Relaxed surfaces of Cs2SiTe3 (C2/m)

Miller indices refer to the conventional cell with roughly a = 15.2 Å, b = 8.0 Å, c = 10.6 Å, beta = 123.6°. A slab's termination, or an adsorbate's site, needn't be the most stable one. Unless it was free, the lattice is the bulk crystal's, which may come from another functional.

A (001) slab (8 Cs, 4 Si and 12 Te atoms), relaxed in r2SCAN+rVV10:
24
Lattice="7.7982 0 0 -3.8991 7.3591 0 0 0 32.8045" pbc="T T F"
Te 0 4.931 8.124
Cs 3.899 4.775 8.439
Te 3.899 1.381 9.727
Si 0 6.321 10.134
Cs 0 1.86 10.383
Te -1.888 5.679 11.807
Te 1.888 5.679 11.807
Cs 3.899 2.39 13.411
Si 0 5.107 13.496
Te 0 2.701 14.018
Cs 3.899 6.499 15.122
Te 0 6.591 15.456
Te 3.899 3.365 17.349
Cs 0 3.457 17.683
Te 3.899 7.255 18.787
Si 3.899 4.849 19.309
Cs 3.899 0.207 19.394
Te -2.011 4.278 20.997
Te 2.011 4.278 20.997
Cs 0 0.737 22.421
Si 3.899 3.635 22.671
Te 3.899 1.217 23.078
Cs 0 5.181 24.365
Te 3.899 5.026 24.68

A (11-2) slab (12 Cs, 6 Si and 18 Te atoms), relaxed in r2SCAN+rVV10 with the first 16 atoms held:
36
Lattice="8.3282 0 0 4.0738 14.3432 0 0 0 31.2693" pbc="T T F"
Te 4.378 1.67 12.566
Cs 1.586 4.133 13.233
Cs 3.937 8.585 13.661
Te 9.473 11.048 14.327
Si 5.652 2.414 14.533
Te 5.983 4.985 14.576
Te 7.793 1.266 14.924
Cs 6.657 13.554 15.025
Cs 7.618 8.185 16.244
Te 2.407 6.13 16.346
Te 4.217 2.41 16.693
Si 4.548 4.982 16.736
Te 4.801 10.691 16.942
Cs 10.337 13.154 17.609
Cs 8.615 3.262 18.037
Te 5.823 5.725 18.703
Te 8.065 6.801 8.232
Cs 5.347 9.244 9.072
Te 9.505 10.267 10.113
Si 9.254 7.678 10.156
Cs 6.07 4.619 10.601
Te 3.062 6.541 10.621
Cs 11.099 13.356 11.899
Te 6.038 11.498 11.993
Te 7.825 7.753 12.349
Si 8.178 10.323 12.337
Si 6.096 11.416 18.932
Te 6.449 13.986 18.921
Te 8.236 10.24 19.276
Cs 3.175 8.382 19.37
Te 7.139 0.854 20.648
Cs 4.13 2.776 20.668
Si 5.02 14.061 21.114
Te 4.769 11.472 21.156
Cs 8.928 12.494 22.197
Te 2.135 0.594 23.037

A (201) slab (12 Cs, 6 Si and 18 Te atoms), relaxed in r2SCAN+rVV10 with the first 14 atoms held:
36
Lattice="7.7982 0 0 3.8991 15.9811 0 0 0 28.9639" pbc="T T F"
Te 5.912 9.934 12.385
Te 9.685 9.934 12.385
Te 3.899 5.199 13.122
Cs 7.798 5.767 13.354
Te 3.899 1.131 14.04
Si 7.798 10.371 14.11
Cs 7.798 1.352 14.298
Cs 3.899 12.47 14.666
Si 3.899 3.451 14.854
Te 7.798 12.691 14.924
Cs 3.899 8.056 15.61
Te 7.798 8.623 15.842
Te 2.013 3.888 16.579
Te 5.786 3.888 16.579
Te 9.664 15.718 8.435
Te 7.707 11.146 8.836
Cs 3.764 12.191 8.909
Te 7.863 7.141 9.859
Cs 3.988 7.388 10.146
Si 7.175 0.508 10.206
Cs 3.439 2.325 10.453
Si 7.792 9.471 10.617
Te 7.349 2.85 10.723
Cs 8.197 13.801 11.453
Te 4.47 14.834 11.543
Te 11.127 14.969 17.421
Cs 3.5 0.021 17.511
Te 4.349 10.972 18.241
Si 3.905 4.352 18.347
Cs 8.258 11.497 18.511
Cs 7.709 6.434 18.817
Si 4.522 13.314 18.758
Te 3.835 6.682 19.105
Cs 7.934 1.631 20.055
Te 3.99 2.676 20.128
Te 5.933 14.085 20.529
